Relaxed structures: NaBaLaBr6

In NaBaLaBr6, every Br atom was replaced by Cl or I. Each began in the structure of NaBaLaBr6, and the atoms and the lattice relaxed within its symmetry.

NaBaLaBr6 (P3), relaxed in WC (GPAW):
{"group": "P3", "cell": {"a": 8.092, "c": 4.707}, "sites": [["Ba", "1b", "1/3", "2/3", 0.2403], ["Br", "3d", 0.0651, 0.6978, 0.7405], ["Br", "3d", 0.3956, 0.0977, 0.2406], ["La", "1c", "2/3", "1/3", 0.7428], ["Na", "1a", 0, 0, 0.0171]]}

NaBaLaCl6 (P3), relaxed in PBEsol (our DFT code):
{"group": "P3", "cell": {"a": 7.622, "c": 4.511}, "sites": [["Ba", "1b", "1/3", "2/3", 0.2426], ["Cl", "3d", 0.0637, 0.6957, 0.7422], ["Cl", "3d", 0.3954, 0.0995, 0.2397], ["La", "1c", "2/3", "1/3", 0.7415], ["Na", "1a", 0, 0, 0.0139]]}

NaBaLaCl6 (P3), relaxed in r2SCAN (our DFT code):
{"group": "P3", "cell": {"a": 7.703, "c": 4.594}, "sites": [["Ba", "1b", "1/3", "2/3", 0.2436], ["Cl", "3d", 0.0636, 0.6967, 0.743], ["Cl", "3d", 0.3941, 0.0994, 0.2392], ["La", "1c", "2/3", "1/3", 0.7416], ["Na", "1a", 0, 0, 0.0118]]}

NaBaLaCl6 (P3), relaxed in WC (GPAW):
{"group": "P3", "cell": {"a": 7.623, "c": 4.508}, "sites": [["Ba", "1b", "1/3", "2/3", 0.2423], ["Cl", "3d", 0.0635, 0.6963, 0.7418], ["Cl", "3d", 0.3955, 0.1, 0.2395], ["La", "1c", "2/3", "1/3", 0.7415], ["Na", "1a", 0, 0, 0.0157]]}

NaBaLaI6 (P3), relaxed in PBEsol (our DFT code):
{"group": "P3", "cell": {"a": 8.759, "c": 4.971}, "sites": [["Ba", "1b", "1/3", "2/3", 0.2388], ["I", "3d", 0.0685, 0.7014, 0.7395], ["I", "3d", 0.3966, 0.0948, 0.2413], ["La", "1c", "2/3", "1/3", 0.7432], ["Na", "1a", 0, 0, 0.0193]]}

NaBaLaI6 (P3), relaxed in r2SCAN (our DFT code):
{"group": "P3", "cell": {"a": 8.914, "c": 5.098}, "sites": [["Ba", "1b", "1/3", "2/3", 0.2406], ["I", "3d", 0.0684, 0.7012, 0.7415], ["I", "3d", 0.3964, 0.0953, 0.2415], ["La", "1c", "2/3", "1/3", 0.7449], ["Na", "1a", 0, 0, 0.0091]]}

NaBaLaI6 (P3), relaxed in WC (GPAW):
{"group": "P3", "cell": {"a": 8.779, "c": 4.974}, "sites": [["Ba", "1b", "1/3", "2/3", 0.2383], ["I", "3d", 0.0681, 0.7016, 0.739], ["I", "3d", 0.3968, 0.0949, 0.241], ["La", "1c", "2/3", "1/3", 0.7429], ["Na", "1a", 0, 0, 0.0222]]}

NaBaLaCl6 (P3), held on the lattice of NaBaLaBr6, relaxed in HSE06 (our DFT code):
{"group": "P3", "cell": {"a": 8.186, "c": 4.802}, "sites": [["Ba", "1b", "1/3", "2/3", 0.2458], ["Cl", "3d", 0.0527, 0.6714, 0.7486], ["Cl", "3d", 0.4062, 0.103, 0.2336], ["La", "1c", "2/3", "1/3", 0.7712], ["Na", "1a", 0, 0, 0.98]]}

NaBaLaCl6 (P3), held on the lattice of NaBaLaBr6, relaxed in PBEsol (our DFT code):
{"group": "P3", "cell": {"a": 8.073, "c": 4.703}, "sites": [["Ba", "1b", "1/3", "2/3", 0.2488], ["Cl", "3d", 0.0555, 0.6744, 0.7499], ["Cl", "3d", 0.4084, 0.1039, 0.2391], ["La", "1c", "2/3", "1/3", 0.7503], ["Na", "1a", 0, 0, 0.9774]]}

NaBaLaCl6 (P3), held on the lattice of NaBaLaBr6, relaxed in r2SCAN (our DFT code):
{"group": "P3", "cell": {"a": 8.173, "c": 4.801}, "sites": [["Ba", "1b", "1/3", "2/3", 0.2476], ["Cl", "3d", 0.0545, 0.6745, 0.7489], ["Cl", "3d", 0.4061, 0.1028, 0.2363], ["La", "1c", "2/3", "1/3", 0.7587], ["Na", "1a", 0, 0, 0.9815]]}

NaBaLaCl6 (P3), held on the lattice of NaBaLaBr6, relaxed in WC (GPAW):
{"group": "P3", "cell": {"a": 8.092, "c": 4.706}, "sites": [["Ba", "1b", "1/3", "2/3", 0.2492], ["Cl", "3d", 0.055, 0.6736, 0.7501], ["Cl", "3d", 0.4091, 0.1046, 0.2394], ["La", "1c", "2/3", "1/3", 0.7498], ["Na", "1a", 0, 0, 0.9762]]}
